Relaxed structures from a DFT study of the reaction O-H* + SiH3(NSi2H6) → O-SiH3* + disilazane (first ligand exchange) on amorphous SiO2 with 4.1 OH per nm²

They can include metastable forms and reference structures, such as a clean host or a free molecule. Learned potentials proposed many of the starting structures, and made any amorphous part.

A slab (H14O60Si30), relaxed in r2SCAN+rVV10 with the first 34 atoms held:
104
Lattice="12.0481 0 0 -0.1842 12.0409 0 0 0 27.5" pbc="T T F"
H 6.495 8.504 6
H 1.397 2.37 6.221
H 5.891 4.253 6.189
H 11.44 11.547 6.235
O 0.269 11.591 6.618
O 0.771 2.226 6.933
O 8.161 3.645 7.092
H 10.633 4.226 7.212
Si 6.606 3.958 7.436
Si 6.571 8.685 7.449
Si 0.771 0.764 7.654
O 7.192 10.182 7.743
H 2.94 4.14 7.884
Si 9.444 3.98 8.027
O 5.941 2.668 8.148
O 7.549 7.546 8.092
O 5.076 8.57 8.086
O 2.237 0.405 8.21
O 6.488 5.182 8.481
O 9.145 0.083 8.704
O 11.695 0.874 8.784
O 9.067 5.368 8.81
O 3.884 10.753 8.875
O 9.703 2.679 8.951
Si 7.654 6.183 8.968
Si 7.948 10.878 9
Si 3.326 0.06 9.347
Si 10.2 1.178 9.301
Si 4.285 9.267 9.312
O 8.806 9.659 9.647
O 2.968 8.441 9.835
O 6.863 11.426 10.101
O 5.329 9.28 10.562
O 2.308 11.819 10.685
Si 3.016 4.297 9.329
O 3.014 5.893 9.456
O 4.471 1.164 9.66
Si 5.363 2.516 9.667
O 4.388 3.751 9.987
O 1.813 3.586 10.153
O 7.313 6.422 10.531
Si 2.848 7.019 10.572
O 6.523 2.616 10.816
O 10.337 1.091 10.903
Si 9.2 9.468 11.214
O 1.407 6.78 11.275
O 11.731 3.272 11.534
O 10.683 9.993 11.504
O 4.137 7.026 11.572
Si 1.3 3.311 11.668
O 8.997 7.957 11.711
Si 7.106 11.483 11.703
O 9.039 3.18 11.761
Si 10.453 2.368 11.904
Si 4.96 8.398 11.91
Si 7.612 2.437 12.004
Si 7.653 7.078 11.963
Si 2.006 0.278 12.143
O 7.944 0.859 12.075
O 8.184 10.362 12.103
O 1.946 1.912 12.219
O 0.327 11.786 12.374
O 6.407 7.996 12.493
O 1.691 4.571 12.64
Si 1.171 6.121 12.748
O 5.858 11.295 12.714
Si 11.425 10.572 12.818
O 3.968 9.253 12.851
O 7.936 6.026 13.146
O 11.71 6.151 13.341
O 2.76 11.615 13.268
O 10.711 1.841 13.399
O 0.227 9.321 13.375
O 7.155 2.777 13.531
O 1.965 7.177 13.707
O 10.35 11.23 13.872
Si 3.358 10.265 13.958
Si 1.162 8.442 14.377
H 8.007 10.33 14.444
Si 5.953 11.235 14.36
Si 10.343 0.699 14.476
Si 8.263 6.4 14.712
O 9.703 7.159 14.734
Si 7.402 1.827 14.836
O 7.136 10.233 14.849
O 6.26 0.698 14.92
O 8.804 1.014 14.891
Si 11.2 6.567 14.859
O 2.279 9.488 14.888
O 4.568 10.673 14.937
H 7.019 8.239 15.169
O 7.114 7.3 15.384
O 0.147 7.742 15.425
O 8.509 5.051 15.568
O 11.331 0.773 15.75
H 7.844 4.363 15.727
O 11.255 5.288 15.842
H 10.37 4.927 16.009
O 7.236 2.781 16.133
H 11.506 1.627 16.151
Si 6.718 2.524 17.693
H 5.241 2.553 17.727
H 7.221 1.212 18.157
H 7.284 3.621 18.503

A molecule (H7NSi2), relaxed in r2SCAN+rVV10:
10
H7NSi2
H 0.1 0.958 -1.358
Si 0.999 0.851 0.805
N 0.02 0.38 -0.534
Si -1.02 -0.989 -0.627
H 0.196 0.887 2.052
H 2.137 -0.076 1.039
H 1.542 2.201 0.518
H -0.92 -1.676 0.683
H -2.434 -0.606 -0.873
H -0.62 -1.93 -1.705
